Relaxed structures: P63/mmc Zr(10-11) on C2/m MnPS3(001)

5 cells of Zr(10-11) on 3 of MnPS3(001), with [2-1-1-3] along [1-10]; the film is strained by +4.0% and −4.2% in the plane and +0.0% along its normal. The learned potential PET-MAD placed the film on the substrate, for up to three pairs of terminations. DFT then relaxed up to 6 Å on each side of the interface, with the rest of the substrate held and the rest of the film rigid, and the same atoms of each slab alone.

The strained slab of P63/mmc Zr(10-11) alone (Zr50), relaxed in r2SCAN+rVV10:
50
Lattice="3.0137 -5.2192 0 12.0548 10.4383 0 0 0 23.04" pbc="T T F"
Zr 3.882 -0.724 6.527
Zr 6.895 0.321 6.526
Zr 9.91 1.363 6.525
Zr 9.91 7.625 6.528
Zr 12.923 8.671 6.526
Zr 3.219 -3.814 6.879
Zr 3.219 2.45 6.878
Zr 6.232 3.494 6.878
Zr 9.245 4.536 6.879
Zr 12.26 5.58 6.878
Zr 2.002 -0.042 8.828
Zr 5.015 1.003 8.828
Zr 8.029 2.047 8.828
Zr 11.044 3.089 8.828
Zr 11.042 9.353 8.828
Zr 4.358 -2.137 9.237
Zr 7.371 -1.093 9.237
Zr 7.371 5.171 9.237
Zr 10.386 6.212 9.238
Zr 13.399 7.258 9.237
Zr 3.228 -4.404 11.323
Zr 3.228 1.859 11.323
Zr 6.242 2.903 11.323
Zr 9.256 3.947 11.323
Zr 12.269 4.991 11.323
Zr 2.463 -1.317 11.709
Zr 5.477 -0.273 11.709
Zr 8.491 0.77 11.709
Zr 8.491 7.033 11.709
Zr 11.504 8.077 11.709
Zr 4.346 -2.579 13.771
Zr 4.346 3.684 13.771
Zr 7.359 4.728 13.771
Zr 10.373 5.772 13.771
Zr 13.387 6.816 13.771
Zr 0.693 -0.483 14.223
Zr 3.706 0.561 14.223
Zr 6.72 1.605 14.223
Zr 9.734 2.648 14.223
Zr 12.747 3.692 14.223
Zr 2.528 -1.905 16.149
Zr 5.542 -0.861 16.149
Zr 8.556 0.182 16.149
Zr 8.556 6.445 16.149
Zr 11.569 7.489 16.149
Zr 1.885 1.3 16.49
Zr 4.898 2.344 16.49
Zr 7.912 3.387 16.49
Zr 10.926 4.431 16.49
Zr 13.939 5.475 16.49
